Relaxed structures from a DFT study of the etch step (*N)3Si(NH2) + HCl(g) → (*N)3SiCl + NH3(g) (HCl replacing NH2) on β-Si3N4(10-10) with 4.5 NH2 and 4.5 NH per nm²

They can include metastable forms, forms that only their symmetry keeps from distorting, and reference structures, such as a clean host or a free molecule. Many lattices were held, and may come from another functional. Learned potentials proposed many of the starting structures, and made any amorphous part.

A slab (1 Cl, 28 H, 53 N and 36 Si atoms), relaxed in r2SCAN+rVV10 with the first 48 atoms held:
118
Lattice="11.5584 0 0 -1.5723 11.451 0 0 0 22.5" pbc="T T F"
H 10.957 0.417 6
H 8.768 2.325 6
H 6.58 4.234 6
H 4.391 6.142 6
H 2.203 8.051 6
H 0.014 9.96 6
H 4.838 0.961 7.159
H 2.649 2.869 7.159
H 0.461 4.778 7.159
H 9.831 6.686 7.159
H 7.642 8.595 7.159
H 5.454 10.504 7.159
Si 10.872 0.317 7.477
Si 8.683 2.225 7.477
Si 6.495 4.134 7.477
Si 4.306 6.042 7.477
Si 2.118 7.951 7.477
Si -0.071 9.859 7.477
N 5.232 0.477 7.955
N 9.247 0.663 7.975
N 3.044 2.386 7.955
N 7.058 2.571 7.975
N 0.855 4.294 7.955
N 4.87 4.48 7.975
N 10.225 6.203 7.955
N 2.681 6.388 7.975
N 8.037 8.111 7.955
N 0.493 8.297 7.975
N 5.848 10.02 7.955
N 9.863 10.205 7.975
N 0.355 1.511 8.179
N 9.725 3.42 8.179
N 7.536 5.328 8.179
N 5.348 7.237 8.179
N 3.159 9.145 8.179
N 0.971 11.054 8.179
Si 1.998 1.187 8.629
Si -0.191 3.095 8.629
Si 9.18 5.003 8.629
Si 6.991 6.912 8.629
Si 4.803 8.82 8.629
Si 2.614 10.729 8.629
Si 6.138 1.516 8.997
Si 3.95 3.425 8.997
Si 1.761 5.333 8.997
Si -0.427 7.242 8.997
Si 8.943 9.15 8.997
Si 6.754 11.059 8.997
N 7.246 0.595 9.945
N 5.059 2.505 9.947
N 2.873 4.413 9.944
N 0.685 6.326 9.942
N 10.061 8.239 9.948
N 7.87 10.144 9.948
N 2.12 1.262 10.358
N -0.061 3.185 10.353
N 9.313 5.097 10.353
N 7.123 7.002 10.355
N 4.93 8.905 10.357
N 2.733 10.804 10.361
Si 3.241 0.35 11.312
Si 1.043 2.25 11.305
Si 10.418 4.163 11.302
Si 8.238 6.077 11.304
Si 6.052 7.987 11.307
Si 3.863 9.892 11.307
Si 7.367 0.723 11.673
Si 5.182 2.633 11.674
Si 2.993 4.526 11.67
Si 0.801 6.434 11.664
Si 10.171 8.37 11.676
Si 7.997 10.272 11.678
N 8.998 0.392 12.145
N 6.813 2.299 12.143
N 2.431 6.101 12.132
N 0.257 8.016 12.149
N 4.627 4.21 12.152
N 9.636 9.943 12.161
N 0.133 1.214 12.339
N 4.135 1.425 12.3
N 9.515 3.123 12.343
N 1.944 3.323 12.307
N 7.338 5.03 12.347
N -0.24 5.232 12.312
N 9.144 7.145 12.306
N 6.957 9.054 12.303
N 4.754 10.961 12.304
N 5.149 6.942 12.355
N 2.961 8.832 12.361
N 0.77 10.752 12.377
Si 10.075 1.556 12.836
Si 7.895 3.459 12.834
Si 5.716 5.369 12.843
Si 3.518 7.248 12.821
Si 1.335 9.19 12.773
Si -0.858 11.128 12.889
H 0.173 4.745 13.1
H 9.515 6.69 13.132
H 4.404 1.044 13.199
H 2.287 2.878 13.151
H 7.302 8.62 13.151
H 5.07 10.554 13.175
N 10.018 1.337 14.543
N 7.845 3.211 14.542
N 3.448 6.924 14.514
N 5.703 5.133 14.553
N -0.862 11.162 14.589
H 9.107 1.579 14.925
H 6.936 3.453 14.931
H 2.512 6.82 14.883
Cl 1.269 8.995 14.879
H 4.817 5.432 14.953
H 6.452 5.618 15.037
H 9.792 11.339 15.009
H 10.733 1.842 15.057
H 8.556 3.718 15.06
H 3.937 7.584 15.11
H -0.324 10.485 15.103

A slab (1 Cl, 28 H, 53 N and 36 Si atoms), relaxed in r2SCAN+rVV10 with the first 48 atoms held:
118
Lattice="11.5584 0 0 -1.5723 11.451 0 0 0 22.5" pbc="T T F"
H 10.956 0.417 6
H 8.768 2.326 6
H 6.58 4.234 6
H 4.391 6.142 6
H 2.203 8.051 6
H 0.014 9.96 6
H 4.838 0.961 7.159
H 2.649 2.87 7.159
H 0.461 4.778 7.159
H 9.831 6.686 7.159
H 7.642 8.595 7.159
H 5.454 10.504 7.159
Si 10.872 0.317 7.477
Si 8.683 2.225 7.477
Si 6.495 4.134 7.477
Si 4.306 6.042 7.477
Si 2.118 7.951 7.477
Si -0.071 9.859 7.477
N 5.232 0.477 7.956
N 9.247 0.663 7.975
N 3.044 2.386 7.956
N 7.058 2.571 7.975
N 0.855 4.294 7.956
N 4.87 4.48 7.975
N 10.225 6.203 7.956
N 2.681 6.388 7.975
N 8.037 8.111 7.956
N 0.493 8.297 7.975
N 5.848 10.02 7.956
N 9.863 10.205 7.975
N 0.355 1.511 8.179
N 9.725 3.42 8.179
N 7.536 5.328 8.179
N 5.348 7.237 8.179
N 3.159 9.145 8.179
N 0.971 11.054 8.179
Si 1.998 1.186 8.629
Si -0.19 3.095 8.629
Si 9.18 5.004 8.629
Si 6.991 6.912 8.629
Si 4.802 8.82 8.629
Si 2.614 10.729 8.629
Si 6.138 1.516 8.997
Si 3.95 3.425 8.997
Si 1.761 5.333 8.997
Si -0.427 7.242 8.997
Si 8.943 9.15 8.997
Si 6.754 11.059 8.997
N 7.246 0.596 9.946
N 5.059 2.506 9.947
N 2.873 4.413 9.944
N 0.686 6.327 9.942
N 10.062 8.239 9.948
N 7.87 10.144 9.947
N 2.119 1.262 10.359
N -0.061 3.186 10.354
N 9.313 5.098 10.353
N 7.123 7.003 10.355
N 4.93 8.906 10.357
N 2.732 10.805 10.362
Si 3.241 0.351 11.313
Si 1.044 2.253 11.306
Si 10.419 4.166 11.303
Si 8.239 6.08 11.305
Si 6.053 7.989 11.307
Si 3.864 9.894 11.307
Si 7.369 0.725 11.673
Si 5.183 2.635 11.674
Si 2.995 4.528 11.67
Si 0.802 6.437 11.664
Si 10.173 8.372 11.675
Si 7.998 10.275 11.677
N 9 0.395 12.144
N 6.815 2.302 12.144
N 2.433 6.104 12.131
N 0.259 8.019 12.149
N 4.629 4.212 12.15
N 9.638 9.947 12.157
N 0.135 1.218 12.343
N 4.135 1.428 12.301
N 9.517 3.126 12.347
N 1.945 3.327 12.306
N -0.239 5.236 12.311
N 9.145 7.149 12.305
N 6.957 9.058 12.302
N 4.753 10.965 12.304
N 7.34 5.034 12.35
N 5.151 6.945 12.359
N 2.963 8.836 12.364
N 0.771 10.755 12.382
Si 10.076 1.558 12.837
Si 7.896 3.462 12.836
Si 5.718 5.371 12.844
Si 3.519 7.251 12.822
Si 1.336 9.193 12.776
Si -0.858 11.13 12.891
H 0.164 4.755 13.108
H 9.508 6.7 13.138
H 4.401 1.048 13.201
H 2.28 2.887 13.156
H 7.29 8.632 13.159
H 5.059 10.561 13.18
N 10.014 1.336 14.545
N 7.843 3.215 14.545
N 3.445 6.922 14.515
N 5.7 5.132 14.554
N -0.87 11.158 14.592
H 9.104 1.589 14.923
H 6.933 3.457 14.929
H 2.508 6.813 14.88
Cl 1.271 8.998 14.882
H 4.811 5.429 14.951
H 6.444 5.62 15.042
H 9.78 11.331 15.005
H 10.732 1.833 15.062
H 8.55 3.725 15.064
H 3.929 7.581 15.115
H -0.339 10.473 15.103

A slab (1 Cl, 28 H, 53 N and 36 Si atoms), relaxed in r2SCAN+rVV10 with the first 48 atoms held:
118
Lattice="11.5584 0 0 -1.5723 11.451 0 0 0 22.5" pbc="T T F"
H 10.957 0.417 6
H 8.768 2.325 6
H 6.58 4.234 6
H 4.391 6.142 6
H 2.203 8.051 6
H 0.014 9.96 6
H 4.838 0.961 7.159
H 2.649 2.869 7.159
H 0.461 4.778 7.159
H 9.831 6.686 7.159
H 7.642 8.595 7.159
H 5.454 10.504 7.159
Si 10.872 0.317 7.477
Si 8.683 2.225 7.477
Si 6.495 4.134 7.477
Si 4.306 6.042 7.477
Si 2.118 7.951 7.477
Si -0.071 9.859 7.477
N 5.232 0.477 7.955
N 9.247 0.663 7.975
N 3.044 2.386 7.955
N 7.058 2.571 7.975
N 0.855 4.294 7.955
N 4.87 4.48 7.975
N 10.225 6.203 7.955
N 2.681 6.388 7.975
N 8.037 8.111 7.955
N 0.493 8.297 7.975
N 5.848 10.02 7.955
N 9.863 10.205 7.975
N 0.355 1.511 8.179
N 9.725 3.42 8.179
N 7.536 5.328 8.179
N 5.348 7.237 8.179
N 3.159 9.145 8.179
N 0.971 11.054 8.179
Si 1.998 1.187 8.629
Si -0.191 3.095 8.629
Si 9.18 5.003 8.629
Si 6.991 6.912 8.629
Si 4.803 8.82 8.629
Si 2.614 10.729 8.629
Si 6.138 1.516 8.997
Si 3.95 3.425 8.997
Si 1.761 5.333 8.997
Si -0.427 7.242 8.997
Si 8.943 9.15 8.997
Si 6.754 11.059 8.997
N 7.247 0.596 9.946
N 5.059 2.505 9.947
N 2.873 4.413 9.944
N 0.686 6.327 9.942
N 10.061 8.239 9.948
N 7.87 10.144 9.948
N 2.121 1.264 10.358
N -0.06 3.187 10.353
N 9.313 5.099 10.352
N 7.123 7.003 10.355
N 4.93 8.906 10.356
N 2.733 10.805 10.361
Si 3.239 0.35 11.312
Si 1.043 2.252 11.304
Si 10.417 4.164 11.301
Si 8.237 6.078 11.304
Si 6.05 7.986 11.306
Si 3.862 9.892 11.307
Si 7.367 0.722 11.675
Si 5.18 2.632 11.675
Si 2.992 4.526 11.671
Si 0.8 6.434 11.664
Si 10.17 8.369 11.675
Si 7.996 10.271 11.679
N 6.811 2.298 12.147
N 2.43 6.101 12.133
N 0.255 8.016 12.149
N 8.997 0.391 12.15
N 4.626 4.209 12.152
N 9.634 9.942 12.158
N 0.132 1.214 12.337
N 4.134 1.424 12.302
N 9.513 3.123 12.339
N 1.943 3.323 12.307
N 7.336 5.031 12.345
N -0.242 5.233 12.312
N 9.142 7.146 12.306
N 6.954 9.054 12.304
N 4.753 10.96 12.305
N 5.146 6.942 12.354
N 2.959 8.832 12.36
N 0.767 10.751 12.376
Si 10.075 1.558 12.835
Si 7.893 3.46 12.832
Si 5.715 5.369 12.842
Si 3.515 7.248 12.821
Si 1.332 9.19 12.772
Si -0.861 11.128 12.887
H 0.162 4.75 13.107
H 9.517 6.69 13.13
H 7.302 8.613 13.147
H 4.409 1.036 13.196
H 2.286 2.878 13.151
H 5.081 10.541 13.167
N 10.024 1.355 14.545
N 7.847 3.221 14.543
N 3.446 6.925 14.515
N 5.701 5.133 14.553
N -0.874 11.158 14.588
H 9.118 1.613 14.929
H 6.936 3.459 14.93
H 2.511 6.817 14.884
Cl 1.267 8.999 14.877
H 4.814 5.434 14.952
H 6.45 5.616 15.037
H 9.778 11.345 14.999
H 10.749 1.852 15.051
H 8.553 3.74 15.055
H 3.933 7.584 15.112
H -0.353 10.466 15.1
